Relaxed point defects in SiPN3 (Cc)

Each is one defect in a periodic cell, named by the atoms that it adds and removes. Nearby atoms may have rearranged, and its site needn't be the most stable one. Unless it was free, the lattice is the bulk crystal's, which may come from another functional.

O in place of one N atom (N47OP16Si16, charge -1), loosely relaxed in r2SCAN:
80
Lattice="0 -10.5207 0 -9.1203 -5.2603 -0.0661 -0.019 -5.2603 -9.3537" pbc="T T T"
N -6.533 -18.999 -8.853
N -6.518 -13.733 -8.853
N -1.959 -16.393 -8.813
N -7.072 -11.2 -8.751
N -1.943 -11.116 -8.787
N -7.12 -16.452 -8.74
N -2.534 -13.853 -8.704
N -2.581 -8.578 -8.739
N -4.595 -17.182 -8.385
N -0.025 -14.589 -8.316
N -4.536 -11.958 -8.31
N -0.054 -9.225 -8.326
P -6.054 -17.55 -8.118
P -1.491 -14.954 -8.068
Si -7.618 -14.897 -8.063
P -6.01 -12.295 -8.103
Si -7.579 -9.667 -8.068
P -1.51 -9.645 -8.073
Si -2.956 -12.305 -7.954
Si -3.035 -7.04 -8.048
O -2.043 -9.761 -6.603
N -6.481 -17.791 -6.514
N -1.951 -15.209 -6.47
N -6.491 -12.509 -6.505
N -7.058 -15.028 -6.431
N -7.13 -9.806 -6.4
N -2.58 -7.186 -6.374
N -9.077 -16.651 -6.32
N -2.445 -12.539 -6.345
N -4.58 -14.368 -6.023
N -4.596 -9.124 -6.028
N -0.025 -6.494 -5.983
Si -7.534 -16.56 -5.777
P -6.024 -13.958 -5.773
P -6.049 -8.727 -5.774
Si -3.02 -14.028 -5.685
Si -7.588 -11.364 -5.726
Si -3.028 -8.751 -5.723
P -1.493 -6.125 -5.735
P -0.955 -12.284 -5.436
N -6.501 -13.743 -4.172
N -6.533 -8.492 -4.179
N -7.095 -16.468 -4.087
N -7.104 -11.212 -4.066
N -1.862 -11.233 -4.073
N -2.545 -8.651 -4.064
N -1.954 -5.91 -4.135
N -2.63 -13.922 -3.981
N -4.577 -11.925 -3.672
N -0.024 -9.303 -3.659
N -4.57 -6.72 -3.688
N -0.045 -4.121 -3.588
Si -7.589 -14.92 -3.404
P -6.036 -12.298 -3.429
Si -3.005 -12.299 -3.355
P -1.474 -9.784 -3.45
Si -7.589 -9.674 -3.383
Si -3.004 -7.104 -3.362
P -6.043 -7.049 -3.442
P -1.518 -4.461 -3.377
N -6.511 -12.534 -1.831
N -1.929 -9.924 -1.799
N -6.502 -7.275 -1.843
N -1.973 -4.679 -1.783
N -7.123 -15.074 -1.732
N -2.565 -12.461 -1.677
N -7.094 -9.812 -1.725
N -2.532 -7.21 -1.69
N -4.565 -9.092 -1.332
N -0.018 -6.466 -1.287
N -4.599 -3.854 -1.349
N -0.016 -1.233 -1.285
P -6.055 -13.986 -1.099
P -1.486 -11.371 -1.064
P -6.028 -8.721 -1.089
Si -7.575 -6.108 -1.051
Si -7.577 -11.356 -1.045
Si -2.988 -8.756 -1.01
P -1.485 -6.107 -1.035
Si -3.035 -3.482 -1.029

O in place of one N atom (N47OP16Si16, atomic moments summing to 0.6 μB), loosely relaxed in r2SCAN:
80
Lattice="0 -10.5207 0 -9.1203 -5.2603 -0.0661 -0.019 -5.2603 -9.3537" pbc="T T T"
N -6.518 -18.999 -8.851
N -1.949 -16.392 -8.823
N -6.514 -13.736 -8.849
N -1.942 -11.119 -8.792
N -7.122 -16.456 -8.737
N -2.533 -13.856 -8.704
N -7.072 -11.202 -8.748
N -2.576 -8.578 -8.738
N -4.59 -17.173 -8.386
N -0.018 -14.582 -8.319
N -4.54 -11.954 -8.301
N -0.049 -9.258 -8.296
P -6.047 -17.549 -8.119
P -1.48 -14.955 -8.073
Si -7.603 -14.9 -8.065
P -6.015 -12.296 -8.098
Si -7.571 -9.665 -8.069
P -1.511 -9.647 -8.078
Si -3.033 -7.033 -8.052
Si -2.964 -12.307 -7.982
O -2.039 -9.775 -6.597
N -6.477 -17.793 -6.513
N -1.947 -15.202 -6.471
N -6.495 -12.517 -6.502
N -7.094 -15.041 -6.414
N -7.124 -9.805 -6.399
N -2.572 -7.184 -6.379
N -2.481 -12.542 -6.336
N -9.073 -16.781 -6.207
N -4.605 -14.392 -6.033
N -4.589 -9.125 -6.034
N -0.02 -6.493 -6.001
P -6.046 -13.963 -5.769
P -6.042 -8.73 -5.771
Si -7.505 -16.583 -5.746
Si -3.052 -14.066 -5.689
Si -7.587 -11.361 -5.729
Si -3.028 -8.741 -5.73
P -1.482 -6.125 -5.743
P -1.164 -12.099 -5.402
N -6.505 -13.739 -4.168
N -6.518 -8.491 -4.176
N -7.072 -16.469 -4.072
N -7.124 -11.206 -4.061
N -1.875 -11.245 -4.088
N -2.533 -8.656 -4.069
N -1.929 -5.907 -4.136
N -2.616 -13.909 -4.002
N -4.59 -11.909 -3.684
N -0.009 -9.331 -3.677
N -4.551 -6.719 -3.698
N -0.046 -4.04 -3.645
Si -7.571 -14.925 -3.393
P -6.051 -12.29 -3.428
P -1.46 -9.754 -3.439
Si -7.594 -9.657 -3.387
P -6.019 -7.054 -3.434
Si -2.99 -7.098 -3.365
P -1.503 -4.454 -3.386
Si -3.048 -12.322 -3.328
N -6.506 -12.529 -1.83
N -1.935 -9.936 -1.818
N -6.483 -7.273 -1.837
N -1.957 -4.676 -1.791
N -7.12 -15.07 -1.724
N -2.555 -12.469 -1.68
N -7.109 -9.803 -1.724
N -2.526 -7.216 -1.694
N -4.592 -3.849 -1.365
N -4.566 -9.107 -1.333
N -0.013 -6.465 -1.306
N -0.004 -1.235 -1.301
P -6.047 -13.982 -1.097
P -1.471 -11.378 -1.069
P -6.027 -8.724 -1.089
Si -7.574 -11.353 -1.046
Si -2.994 -8.76 -1.013
Si -7.564 -6.109 -1.05
P -1.477 -6.112 -1.044
Si -3.03 -3.492 -1.026

O in place of one N atom (N47OP16Si16, charge -3), loosely relaxed in r2SCAN:
80
Lattice="0 -10.5207 0 -9.1203 -5.2603 -0.0661 -0.019 -5.2603 -9.3537" pbc="T T T"
N -6.623 -13.768 -8.867
N -1.917 -11.26 -8.869
N -6.508 -19.041 -8.848
N -1.947 -16.372 -8.786
N -7.122 -11.224 -8.753
N -7.144 -16.536 -8.7
N -2.587 -13.883 -8.678
N -2.304 -8.539 -8.64
N -4.569 -17.264 -8.376
N -0.032 -14.571 -8.289
N -4.612 -12.006 -8.34
Si -7.922 -14.984 -8.197
P -6.053 -17.579 -8.132
P -1.506 -14.92 -8.055
P -6.077 -12.36 -8.129
Si -2.986 -12.244 -8.085
Si -7.578 -9.671 -8.084
Si -2.995 -7.058 -8.021
P -0.901 -8.877 -7.543
N -6.485 -17.81 -6.513
N -1.981 -15.12 -6.455
N -6.577 -12.564 -6.536
N -7.2 -15.081 -6.444
N -2.599 -12.38 -6.367
N -7.089 -9.829 -6.423
N -1.773 -9.772 -6.32
N -2.661 -7.101 -6.293
N -4.63 -14.346 -6.005
N -0.037 -11.796 -5.959
N -4.558 -9.13 -6.014
N -0.063 -6.358 -5.934
Si -7.594 -16.632 -5.763
P -6.12 -14.014 -5.805
P -6.025 -8.737 -5.789
Si -3.066 -13.935 -5.691
Si -7.592 -11.371 -5.743
P -1.484 -11.315 -5.75
Si -3.003 -8.714 -5.659
P -1.539 -6.04 -5.703
N -6.542 -13.767 -4.191
N -6.513 -8.503 -4.207
N -7.123 -16.486 -4.086
N -7.089 -11.243 -4.107
N -1.966 -11.131 -4.115
N -1.98 -5.848 -4.115
N -2.534 -13.842 -4.027
N -2.578 -8.584 -3.988
N -4.58 -11.984 -3.659
N -4.605 -6.677 -3.691
N -0.036 -9.335 -3.615
N -0.007 -4.062 -3.61
Si -7.58 -14.932 -3.388
P -6.058 -12.331 -3.39
Si -7.549 -9.71 -3.42
P -1.506 -9.688 -3.376
P -6.066 -7.06 -3.45
P -1.481 -4.425 -3.354
Si -3.015 -12.32 -3.31
Si -3.041 -7.036 -3.332
N -6.912 -9.919 -1.864
N -6.537 -7.308 -1.86
N -6.51 -12.564 -1.83
N -1.971 -9.925 -1.779
N -1.94 -4.695 -1.796
N -7.031 -15.104 -1.748
N -2.509 -12.482 -1.654
N -2.593 -7.219 -1.71
N -0.066 -6.684 -1.511
N -4.58 -9.073 -1.262
N -0.007 -1.163 -1.293
N -4.503 -3.821 -1.215
P -5.991 -13.961 -1.096
P -6.062 -8.764 -1.096
Si -7.55 -6.104 -1.062
P -1.48 -11.361 -1.032
Si -7.849 -11.151 -0.957
Si -3.019 -8.726 -0.989
P -1.471 -6.178 -1.009
Si -2.894 -3.548 -0.886
O -8.679 -9.79 -0.301

O in place of one N atom (N47OP16Si16, charge -2, atomic moments summing to 0.5 μB), loosely relaxed in r2SCAN:
80
Lattice="0 -10.5207 0 -9.1203 -5.2603 -0.0661 -0.019 -5.2603 -9.3537" pbc="T T T"
N -6.546 -18.953 -8.85
N -6.484 -13.699 -8.903
N -1.936 -16.425 -8.781
N -7.064 -11.166 -8.757
N -1.902 -11.193 -8.799
N -7.13 -16.392 -8.667
N -2.564 -13.891 -8.674
N -2.429 -8.626 -8.668
N -4.568 -17.239 -8.334
N -0.038 -14.587 -8.298
N -4.546 -11.923 -8.344
Si -7.869 -14.704 -8.156
P -6.075 -17.491 -8.119
P -6.019 -12.297 -8.137
Si -7.572 -9.629 -8.086
P -1.495 -14.973 -8.044
Si -2.993 -12.314 -8.011
Si -3.006 -7.101 -8.011
P -1.325 -9.736 -7.946
N -6.52 -17.752 -6.512
N -6.484 -12.514 -6.533
N -1.973 -15.218 -6.448
N -7.178 -15.026 -6.396
N -2.067 -10 -6.384
N -7.133 -9.782 -6.416
N -2.548 -12.511 -6.334
N -2.531 -7.244 -6.338
N -4.619 -14.378 -5.998
N -9.128 -11.723 -6.047
N -0.046 -11.728 -5.951
N -4.622 -9.072 -6.014
Si -7.597 -16.562 -5.756
P -6.094 -13.988 -5.783
Si -7.555 -11.355 -5.752
P -6.079 -8.676 -5.788
Si -3.054 -14.041 -5.665
P -1.518 -11.396 -5.676
Si -3.055 -8.784 -5.655
P -1.478 -6.14 -5.712
N -6.532 -13.709 -4.173
N -6.539 -8.44 -4.203
N -7.105 -16.432 -4.078
N -7.071 -11.188 -4.106
N -1.938 -11.189 -4.065
N -1.929 -5.914 -4.115
N -2.564 -13.9 -3.999
N -2.583 -8.638 -3.988
N -4.571 -11.952 -3.656
N -4.569 -6.671 -3.717
N -0.04 -9.326 -3.641
N -0.018 -4.068 -3.614
P -6.045 -7.003 -3.46
Si -7.576 -14.884 -3.391
P -6.054 -12.279 -3.378
Si -7.545 -9.66 -3.418
P -1.491 -9.716 -3.365
P -1.478 -4.46 -3.366
Si -3.029 -12.351 -3.301
Si -3.025 -7.074 -3.331
N -6.46 -7.234 -1.863
N -6.51 -12.476 -1.812
N -1.928 -9.946 -1.759
N -6.939 -9.812 -1.845
N -1.966 -4.709 -1.79
N -7.089 -15.036 -1.733
N -2.503 -12.499 -1.651
N -2.562 -7.217 -1.671
N -4.534 -9.082 -1.358
N -0.027 -6.634 -1.438
N -9.095 -6.459 -1.346
N -4.569 -3.804 -1.257
P -6.045 -13.892 -1.098
P -5.996 -8.7 -1.122
Si -7.524 -6.072 -1.062
P -1.447 -11.394 -1.026
Si -2.989 -8.757 -0.99
P -1.453 -6.158 -1.048
Si -2.978 -3.53 -0.951
Si -7.816 -11.041 -0.905
O -8.734 -9.694 -0.239

O in place of one N atom (N119OP40Si40, charge +1), relaxed in r2SCAN:
200
Lattice="-0.019 10.5207 -9.3537 9.1392 5.2603 9.4198 13.6709 2.6302 -4.5777" pbc="T T T"
N 11.112 11.225 -10.943
N 15.673 13.848 -10.914
N 13.647 11.931 -10.573
Si 10.66 9.669 -10.275
P 12.189 12.312 -10.317
P 16.74 14.933 -10.286
Si 15.206 12.297 -10.238
N 2.002 9.821 -8.673
N 7.175 9.919 -8.735
N 11.726 12.549 -8.716
N 16.297 15.17 -8.687
N 11.117 9.825 -8.604
N 6.549 12.445 -8.639
N 15.675 12.448 -8.573
N 4.535 9.118 -8.287
N 13.653 9.115 -8.228
N 9.089 11.756 -8.164
N 13.659 14.37 -8.239
P 7.631 11.375 -8.071
P 3.071 8.734 -8.041
Si 6.089 8.733 -7.973
P 12.196 8.733 -7.975
P 12.199 14 -7.976
Si 10.679 11.375 -7.924
Si 15.217 14.001 -7.901
N 2.612 8.499 -6.444
N 11.731 8.495 -6.375
O 7.117 11.131 -6.42
N 11.747 13.764 -6.375
N 11.13 5.961 -6.266
N 6.568 8.597 -6.299
N 16.301 11.129 -6.345
N 11.148 11.228 -6.265
N 15.689 8.593 -6.233
N 15.692 13.855 -6.237
N 20.25 16.482 -6.2
N 4.533 6.682 -5.969
N 9.107 9.382 -5.951
N 4.536 11.909 -5.978
N 13.664 6.678 -5.897
N 13.673 11.939 -5.897
N 18.226 14.563 -5.871
P 3.07 7.051 -5.705
Si 10.662 4.41 -5.595
Si 6.09 7.023 -5.62
P 12.204 7.044 -5.634
Si 15.225 7.042 -5.561
P 7.653 9.586 -5.615
Si 10.697 9.686 -5.592
P 16.763 9.68 -5.605
P 12.218 12.322 -5.633
Si 15.233 12.304 -5.56
Si 6.05 12.356 -5.598
P 16.767 14.94 -5.607
P 21.326 17.572 -5.571
Si 19.784 14.929 -5.529
N 7.185 4.653 -4.069
N 2.62 7.282 -4.104
N 7.174 9.911 -4.076
N 2.01 4.56 -3.994
N 6.567 7.19 -3.96
N 11.749 7.281 -4.035
N 16.308 9.915 -4.005
N 6.588 12.448 -3.97
N 11.751 12.547 -4.036
N 16.309 15.176 -4.006
N 20.865 17.804 -3.972
N 11.128 4.56 -3.928
N 15.695 7.191 -3.894
N 11.138 9.818 -3.927
N 15.698 12.454 -3.894
N 11.137 15.083 -3.927
N 20.253 15.08 -3.864
N 4.547 3.853 -3.622
N 13.663 3.85 -3.559
N 9.106 6.486 -3.595
N 4.537 9.112 -3.632
N 13.671 9.109 -3.558
N 9.115 11.728 -3.608
N 13.672 14.374 -3.557
N 18.231 11.741 -3.526
N 18.228 17 -3.525
P 3.087 3.475 -3.366
P 3.077 8.731 -3.367
Si 6.106 3.482 -3.291
P 12.204 3.474 -3.3
Si 1.544 6.11 -3.321
P 7.648 6.1 -3.331
Si 10.667 6.113 -3.256
Si 6.084 8.73 -3.276
P 12.215 8.727 -3.293
P 7.661 11.366 -3.326
Si 10.68 11.374 -3.255
P 16.772 11.364 -3.267
P 12.213 13.999 -3.297
P 16.768 16.625 -3.268
Si 15.232 8.745 -3.222
Si 15.231 14.005 -3.226
Si 19.789 16.633 -3.193
N 2.629 3.24 -1.766
N 11.747 3.239 -1.7
N 7.188 5.866 -1.733
N 16.314 5.864 -1.666
N 11.753 8.497 -1.697
N 7.192 11.127 -1.739
N 16.313 11.13 -1.666
N 11.754 13.763 -1.698
N 16.308 16.39 -1.662
N 6.576 3.331 -1.621
N 11.136 5.963 -1.59
N 6.58 8.59 -1.622
N 15.7 8.592 -1.556
N 11.14 11.224 -1.591
N 20.87 13.758 -1.636
N 15.698 13.854 -1.554
N 20.26 11.222 -1.525
N 4.541 1.408 -1.287
N 9.112 4.037 -1.25
N 4.553 6.674 -1.291
N 9.115 9.305 -1.261
N 9.112 14.561 -1.256
N 13.674 6.67 -1.22
N 18.233 9.302 -1.185
N 13.674 11.936 -1.22
N 18.233 14.569 -1.173
P 3.081 1.79 -1.028
Si 6.097 1.78 -0.968
P 7.654 4.418 -0.996
P 12.214 7.047 -0.958
P 7.657 9.677 -0.992
P 12.214 12.312 -0.961
Si 10.673 4.412 -0.917
Si 6.112 7.036 -0.947
Si 15.234 7.041 -0.885
Si 10.676 9.67 -0.918
P 16.774 9.68 -0.927
Si 19.793 9.671 -0.851
Si 15.234 12.296 -0.887
P 21.333 12.308 -0.893
Si 10.672 14.93 -0.92
P 16.772 14.937 -0.937
N 2.631 2.022 0.573
N 7.195 4.65 0.606
N 11.756 7.283 0.64
N 7.196 9.913 0.605
N 11.757 12.545 0.639
N 11.142 4.562 0.749
N 6.582 7.186 0.717
N 11.144 9.821 0.747
N 16.315 9.915 0.674
N 20.872 12.547 0.706
N 15.708 7.19 0.78
N 20.262 9.821 0.815
N 15.704 12.453 0.782
N 4.555 3.843 1.058
N 9.118 6.479 1.089
N 18.243 6.458 1.134
N 13.678 9.108 1.117
N 9.118 11.74 1.081
N 18.237 11.746 1.161
Si 1.551 0.851 1.35
P 3.092 3.47 1.31
P 7.66 6.103 1.345
P 7.66 11.364 1.341
Si 6.116 3.494 1.383
Si 10.68 6.115 1.422
P 16.778 6.1 1.407
Si 6.119 8.74 1.387
P 12.218 8.733 1.378
Si 10.678 11.372 1.418
P 16.778 11.361 1.411
Si 15.238 8.741 1.454
Si 19.799 11.372 1.488
N 7.197 5.863 2.945
N 6.606 3.317 3.047
N 16.326 5.87 3.007
N 11.761 8.5 2.978
N 20.879 8.499 3.045
N 16.314 11.132 3.012
N 11.149 5.965 3.088
N 15.706 8.593 3.121
N 11.142 11.222 3.086
N 9.129 4.04 3.425
N 9.121 9.303 3.425
N 13.684 6.673 3.456
N 18.24 9.306 3.488
P 7.675 4.425 3.688
P 12.224 7.051 3.717
P 16.781 9.678 3.75
Si 10.69 4.414 3.761
Si 15.244 7.039 3.789
Si 10.682 9.669 3.759
N 7.205 4.654 5.282
N 11.766 7.285 5.317
N 15.713 7.19 5.457
N 9.125 6.48 5.76
P 7.667 6.107 6.024
Si 6.132 3.49 6.072
Si 10.687 6.115 6.095
N 11.149 5.964 7.763

O in place of one N atom (N47OP16Si16, charge +1), relaxed in HSE06:
80
Lattice="0 -10.5207 0 -9.1203 -5.2603 -0.0661 -0.019 -5.2603 -9.3537" pbc="T T T"
N -6.515 -19.023 -8.855
N -6.521 -13.761 -8.855
N -1.95 -16.396 -8.821
N -1.952 -11.129 -8.805
N -7.11 -16.485 -8.737
N -2.536 -13.86 -8.707
N -7.098 -11.227 -8.746
N -2.555 -8.603 -8.703
N -4.586 -17.221 -8.346
N -0.02 -14.588 -8.315
N -4.58 -11.961 -8.349
N -0.03 -9.308 -8.223
P -6.049 -17.586 -8.111
P -1.478 -14.958 -8.073
Si -7.559 -14.938 -8.056
P -6.046 -12.321 -8.11
Si -7.574 -9.684 -8.07
P -1.485 -9.682 -8.133
Si -3.022 -12.325 -8.04
Si -3.02 -7.037 -8.036
N -6.514 -17.824 -6.513
N -1.951 -15.189 -6.477
N -6.509 -12.554 -6.516
O -2.005 -9.927 -6.492
N -7.079 -15.09 -6.401
N -2.532 -12.458 -6.37
N -7.098 -9.839 -6.407
N -2.525 -7.214 -6.375
N -4.573 -14.348 -6.024
N -0.011 -11.653 -6.006
N -4.578 -9.12 -6.029
N -0.015 -6.473 -5.984
P -6.033 -13.985 -5.768
P -6.048 -8.747 -5.775
Si -7.54 -16.625 -5.726
Si -3.016 -14.022 -5.685
P -1.465 -11.45 -5.687
Si -7.571 -11.382 -5.726
Si -3.06 -8.691 -5.66
P -1.47 -6.103 -5.731
N -6.498 -13.763 -4.175
N -6.499 -8.511 -4.181
N -7.085 -16.494 -4.066
N -7.1 -11.228 -4.063
N -1.952 -11.133 -4.15
N -1.943 -5.871 -4.139
N -2.532 -13.853 -4.028
N -2.516 -8.599 -4.034
N -9.123 -14.605 -3.728
N -4.579 -11.947 -3.682
N -4.563 -6.724 -3.7
N -0.012 -4.057 -3.647
Si -7.555 -14.944 -3.39
P -6.04 -12.319 -3.432
Si -7.568 -9.681 -3.389
P -1.459 -9.692 -3.391
P -6.028 -7.073 -3.434
P -1.469 -4.429 -3.395
Si -3.027 -12.316 -3.344
Si -3.001 -7.044 -3.346
N -6.501 -12.555 -1.838
N -1.935 -9.928 -1.806
N -6.49 -7.297 -1.841
N -1.941 -4.665 -1.798
N -7.093 -15.092 -1.727
N -2.532 -12.464 -1.689
N -7.093 -9.83 -1.725
N -2.53 -7.202 -1.685
N -4.567 -9.106 -1.336
N -0.006 -6.463 -1.293
N -4.574 -3.841 -1.347
N -0.004 -1.218 -1.308
P -6.037 -13.996 -1.096
Si -7.556 -11.378 -1.051
P -1.463 -11.372 -1.063
P -6.029 -8.738 -1.095
Si -7.558 -6.121 -1.055
P -1.467 -6.108 -1.065
Si -3.004 -8.755 -1.015
Si -3.016 -3.489 -1.026

O in place of one N atom (N47OP16Si16, atomic moments summing to 0.6 μB), relaxed in HSE06:
80
Lattice="0 -10.5207 0 -9.1203 -5.2603 -0.0661 -0.019 -5.2603 -9.3537" pbc="T T T"
N -6.527 -18.996 -8.857
N -6.526 -13.735 -8.853
N -1.958 -16.384 -8.829
N -7.065 -11.202 -8.751
N -1.955 -11.115 -8.797
N -7.115 -16.458 -8.738
N -2.525 -13.851 -8.71
N -2.563 -8.572 -8.746
N -4.591 -17.192 -8.377
N -0.019 -14.599 -8.308
N -4.544 -11.974 -8.292
N -0.053 -9.283 -8.282
P -6.049 -17.556 -8.12
P -1.484 -14.955 -8.075
Si -7.602 -14.907 -8.065
P -6.021 -12.304 -8.1
Si -7.568 -9.669 -8.071
P -1.519 -9.65 -8.078
Si -3.029 -7.034 -8.055
Si -2.966 -12.31 -7.984
O -2.046 -9.78 -6.602
N -6.485 -17.798 -6.518
N -1.955 -15.203 -6.478
N -6.505 -12.523 -6.508
N -7.087 -15.046 -6.415
N -7.113 -9.808 -6.403
N -2.564 -7.182 -6.384
N -2.47 -12.537 -6.34
N -9.074 -16.796 -6.176
N -4.604 -14.368 -6.022
N -4.587 -9.107 -6.023
N -0.02 -6.471 -5.991
P -6.049 -13.96 -5.769
P -6.043 -8.727 -5.772
Si -7.501 -16.586 -5.744
Si -3.047 -14.058 -5.691
Si -7.583 -11.358 -5.73
Si -3.022 -8.736 -5.734
P -1.485 -6.118 -5.745
P -1.169 -12.116 -5.383
N -6.514 -13.734 -4.174
N -6.527 -8.487 -4.182
N -7.061 -16.467 -4.073
N -7.113 -11.203 -4.065
N -1.878 -11.238 -4.093
N -2.52 -8.651 -4.076
N -1.939 -5.9 -4.143
N -2.608 -13.906 -4.005
N -4.59 -11.925 -3.674
N -0.008 -9.35 -3.665
N -4.552 -6.74 -3.687
N -0.046 -4.056 -3.637
Si -7.565 -14.928 -3.393
P -6.053 -12.293 -3.429
P -1.462 -9.754 -3.437
Si -7.592 -9.659 -3.388
P -6.022 -7.06 -3.434
Si -2.986 -7.099 -3.368
P -1.505 -4.455 -3.389
Si -3.043 -12.323 -3.331
N -6.515 -12.533 -1.836
N -1.944 -9.937 -1.824
N -6.493 -7.278 -1.842
N -1.966 -4.68 -1.798
N -7.108 -15.073 -1.727
N -2.543 -12.467 -1.686
N -7.101 -9.806 -1.728
N -2.516 -7.217 -1.698
N -4.591 -3.828 -1.358
N -4.568 -9.088 -1.324
N -0.015 -6.446 -1.294
N -0.006 -1.213 -1.293
P -6.048 -13.977 -1.099
P -1.475 -11.369 -1.07
P -6.031 -8.72 -1.089
Si -7.561 -6.105 -1.051
Si -7.572 -11.351 -1.046
Si -2.993 -8.756 -1.015
P -1.482 -6.105 -1.044
Si -3.025 -3.485 -1.031

O in place of one N atom (N47OP16Si16, charge -1), relaxed in HSE06:
80
Lattice="0 -10.5207 0 -9.1203 -5.2603 -0.0661 -0.019 -5.2603 -9.3537" pbc="T T T"
N -6.541 -18.994 -8.86
N -6.531 -13.731 -8.856
N -1.967 -16.388 -8.822
N -7.061 -11.199 -8.754
N -1.955 -11.112 -8.792
N -7.114 -16.451 -8.741
N -2.528 -13.851 -8.709
N -2.57 -8.574 -8.749
N -4.596 -17.201 -8.375
N -0.026 -14.609 -8.304
N -4.538 -11.978 -8.299
N -0.058 -9.245 -8.313
P -6.057 -17.556 -8.118
P -1.496 -14.958 -8.07
Si -7.618 -14.904 -8.059
P -6.014 -12.302 -8.103
Si -7.575 -9.671 -8.07
P -1.516 -9.649 -8.073
Si -3.032 -7.042 -8.052
Si -2.954 -12.31 -7.953
O -2.054 -9.765 -6.609
N -6.491 -17.794 -6.519
N -1.96 -15.211 -6.476
N -6.501 -12.515 -6.51
N -7.052 -15.033 -6.429
N -7.119 -9.808 -6.404
N -2.571 -7.186 -6.38
N -9.086 -16.66 -6.288
N -2.428 -12.537 -6.348
N -4.579 -14.344 -6.012
N -4.595 -9.104 -6.018
N -0.025 -6.473 -5.975
Si -7.534 -16.563 -5.774
P -6.027 -13.953 -5.772
P -6.051 -8.721 -5.775
Si -3.015 -14.02 -5.688
Si -7.584 -11.361 -5.727
Si -3.024 -8.746 -5.726
P -1.495 -6.119 -5.739
P -0.959 -12.305 -5.408
N -6.512 -13.738 -4.177
N -6.542 -8.487 -4.185
N -7.083 -16.466 -4.089
N -7.094 -11.208 -4.069
N -1.86 -11.23 -4.08
N -2.532 -8.651 -4.069
N -1.959 -5.906 -4.143
N -2.62 -13.918 -3.985
N -4.576 -11.94 -3.662
N -4.568 -6.742 -3.679
N -0.022 -9.32 -3.648
N -0.046 -4.136 -3.581
Si -7.585 -14.924 -3.405
P -6.037 -12.302 -3.43
Si -3 -12.297 -3.359
P -1.474 -9.787 -3.448
Si -7.586 -9.674 -3.384
P -6.043 -7.054 -3.443
Si -2.998 -7.107 -3.367
P -1.521 -4.464 -3.381
N -6.522 -12.537 -1.837
N -1.939 -9.925 -1.805
N -6.51 -7.279 -1.848
N -1.981 -4.683 -1.79
N -7.113 -15.076 -1.735
N -2.554 -12.462 -1.684
N -7.088 -9.813 -1.726
N -2.523 -7.212 -1.696
N -4.568 -9.072 -1.321
N -0.021 -6.445 -1.278
N -4.6 -3.834 -1.343
N -0.016 -1.212 -1.277
P -6.057 -13.981 -1.101
P -1.488 -11.364 -1.069
P -6.032 -8.716 -1.088
Si -7.571 -6.104 -1.052
Si -7.575 -11.353 -1.045
Si -2.987 -8.752 -1.012
P -1.49 -6.101 -1.036
Si -3.032 -3.477 -1.034
